Relaxed structures: MgAg2SiSe4

The amount of Cu in MgAg2SiSe4 was varied, by putting it in place of one Ag atom in cells of 40 and 16 atoms. In each cell the atoms and the lattice relaxed.

MgAg2SiSe4 (I-42m), relaxed in LAK (VASP):
{"group": "I-42m", "cell": {"a": 5.799, "c": 12.54}, "sites": [["Ag", "4d", 0, 0.5, 0.25], ["Mg", "2a", 0, 0, 0], ["Se", "8i", 0.2263, 0.2263, 0.6088], ["Si", "2b", 0, 0, 0.5]]}

MgAg2SiSe4 (I-42m), relaxed in optB88-vdW (SIESTA):
{"group": "I-42m", "cell": {"a": 5.804, "c": 12.281}, "sites": [["Ag", "4d", 0, 0.5, 0.25], ["Mg", "2a", 0, 0, 0], ["Se", "8i", 0.2284, 0.2284, 0.6132], ["Si", "2b", 0, 0, 0.5]]}

Cu substituting for Ag in MgAg2SiSe4 (I-42m), 10% Cu, relaxed in HSE06 (VASP):
{"group": "I-4", "cell": {"a": 12.905, "c": 11.993}, "sites": [["Ag", "2d", 0, 0.5, 0.75], ["Ag", "8g", 0.1006, 0.7983, 0.7534], ["Ag", "8g", 0.1047, 0.8026, 0.2554], ["Cu", "2c", 0, 0.5, 0.25], ["Mg", "2b", 0, 0, 0.5], ["Mg", "8g", 0.1003, 0.3023, 0.0082], ["Se", "8g", 0.0309, 0.648, 0.3763], ["Se", "8g", 0.0424, 0.1352, 0.1141], ["Se", "8g", 0.0513, 0.1686, 0.6072], ["Se", "8g", 0.0621, 0.6443, 0.8924], ["Se", "8g", 0.2392, 0.2532, 0.3893], ["Si", "2a", 0, 0, 0], ["Si", "8g", 0.1005, 0.3026, 0.4945]]}

Cu substituting for Ag in MgAg2SiSe4 (I-42m), 10% Cu, relaxed in PBEsol (VASP):
{"group": "I-4", "cell": {"a": 12.913, "c": 11.627}, "sites": [["Ag", "2d", 0, 0.5, 0.75], ["Ag", "8g", 0.102, 0.7992, 0.7552], ["Ag", "8g", 0.1065, 0.8017, 0.258], ["Cu", "2c", 0, 0.5, 0.25], ["Mg", "2b", 0, 0, 0.5], ["Mg", "8g", 0.1003, 0.3023, 0.0101], ["Se", "8g", 0.0307, 0.6472, 0.3713], ["Se", "8g", 0.0403, 0.1361, 0.119], ["Se", "8g", 0.0499, 0.1684, 0.6113], ["Se", "8g", 0.0611, 0.6448, 0.8886], ["Se", "8g", 0.2403, 0.2525, 0.386], ["Si", "2a", 0, 0, 0], ["Si", "8g", 0.1008, 0.3026, 0.4947]]}

Cu substituting for Ag in MgAg2SiSe4 (I-42m), 10% Cu, relaxed in r2SCAN (VASP):
{"group": "I-4", "cell": {"a": 12.889, "c": 11.921}, "sites": [["Ag", "2d", 0, 0.5, 0.75], ["Ag", "8g", 0.102, 0.7983, 0.7552], ["Ag", "8g", 0.1071, 0.8035, 0.257], ["Cu", "2c", 0, 0.5, 0.25], ["Mg", "2b", 0, 0, 0.5], ["Mg", "8g", 0.1002, 0.3027, 0.01], ["Se", "8g", 0.0307, 0.6476, 0.3733], ["Se", "8g", 0.041, 0.1358, 0.1156], ["Se", "8g", 0.0495, 0.169, 0.6077], ["Se", "8g", 0.0613, 0.6442, 0.8922], ["Se", "8g", 0.2403, 0.2524, 0.3892], ["Si", "2a", 0, 0, 0], ["Si", "8g", 0.1005, 0.3027, 0.4939]]}

Cu substituting for Ag in MgAg2SiSe4 (I-42m), 10% Cu, relaxed in optB88-vdW (SIESTA):
{"group": "I-4", "cell": {"a": 12.945, "c": 12.067}, "sites": [["Ag", "2d", 0, 0.5, 0.75], ["Ag", "8g", 0.1191, 0.8026, 0.7685], ["Ag", "8g", 0.1265, 0.8022, 0.2661], ["Cu", "2c", 0, 0.5, 0.25], ["Mg", "2b", 0, 0, 0.5], ["Mg", "8g", 0.0969, 0.303, 0.0156], ["Se", "8g", 0.0263, 0.1399, 0.1192], ["Se", "8g", 0.0311, 0.6488, 0.3696], ["Se", "8g", 0.0374, 0.171, 0.6123], ["Se", "8g", 0.0605, 0.6442, 0.8909], ["Se", "8g", 0.2418, 0.2481, 0.3955], ["Si", "2a", 0, 0, 0], ["Si", "8g", 0.0978, 0.3012, 0.496]]}

Cu substituting for Ag in MgAg2SiSe4 (I-42m), 25% Cu, relaxed in HSE06 (VASP):
16
Lattice="-2.8845 2.8846 5.8816 2.8845 -2.8846 5.8816 5.774 5.7743 0" pbc="T T T"
Se 4.193 4.181 1.294
Se 1.67 1.492 1.408
Cu 2.886 0.001 2.958
Ag 5.773 2.888 3.026
Se 1.378 -1.19 4.512
Se 4.394 1.192 4.512
Se -1.31 1.339 4.545
Se 1.313 4.432 4.545
Mg 2.885 -2.849 5.885
Si 0.001 0.05 5.881
Mg 2.887 2.851 5.885
Si 0.002 5.722 5.881
Se 4.468 4.48 7.176
Se 1.217 1.395 7.29
Ag 2.886 0.001 8.732
Ag 5.773 2.888 8.813

Cu substituting for Ag in MgAg2SiSe4 (I-42m), 25% Cu, relaxed in PBEsol (VASP):
16
Lattice="-2.8862 2.8877 5.7034 2.8862 -2.8877 5.7034 5.7763 5.7792 0" pbc="T T T"
Se 4.209 4.182 1.303
Se 1.671 1.476 1.418
Cu 2.887 0.001 2.871
Ag 5.775 2.891 2.957
Se 1.386 -1.188 4.324
Se 4.389 1.19 4.324
Se -1.322 1.353 4.359
Se 1.323 4.425 4.359
Mg 2.877 -2.848 5.708
Si -0.005 0.057 5.703
Mg 2.897 2.849 5.708
Si 0.007 5.72 5.703
Se 4.456 4.487 7.007
Se 1.218 1.414 7.121
Ag 2.887 0.001 8.446
Ag 5.775 2.891 8.535

Cu substituting for Ag in MgAg2SiSe4 (I-42m), 25% Cu, relaxed in r2SCAN (VASP):
16
Lattice="-2.8853 2.8837 5.8292 2.8853 -2.8837 5.8292 5.7735 5.7703 0" pbc="T T T"
Se 4.2 4.182 1.292
Se 1.677 1.474 1.419
Cu 2.886 0.001 2.942
Ag 5.773 2.886 3.009
Se 1.387 -1.184 4.456
Se 4.385 1.185 4.456
Se -1.314 1.35 4.49
Se 1.316 4.419 4.49
Mg 2.885 -2.844 5.833
Si -0.003 0.056 5.829
Mg 2.887 2.845 5.833
Si 0.005 5.712 5.829
Se 4.461 4.474 7.121
Se 1.21 1.412 7.248
Ag 2.886 0.001 8.629
Ag 5.773 2.886 8.734

Cu substituting for Ag in MgAg2SiSe4 (I-42m), 25% Cu, relaxed in optB88-vdW (SIESTA):
16
Lattice="-2.9118 2.9082 5.9163 2.9118 -2.9082 5.9163 5.8245 5.8173 0" pbc="T T T"
Se 4.258 4.223 1.328
Se 1.685 1.474 1.445
Cu 2.912 0 2.987
Ag 5.824 2.909 3.066
Se 1.412 -1.208 4.518
Se 4.412 1.209 4.518
Se -1.333 1.372 4.541
Se 1.333 4.445 4.541
Mg 2.917 -2.869 5.92
Si -0.01 0.053 5.916
Mg 2.907 2.87 5.92
Si 0.01 5.764 5.916
Se 4.479 4.503 7.244
Se 1.227 1.434 7.361
Ag 2.912 0 8.748
Ag 5.824 2.909 8.859
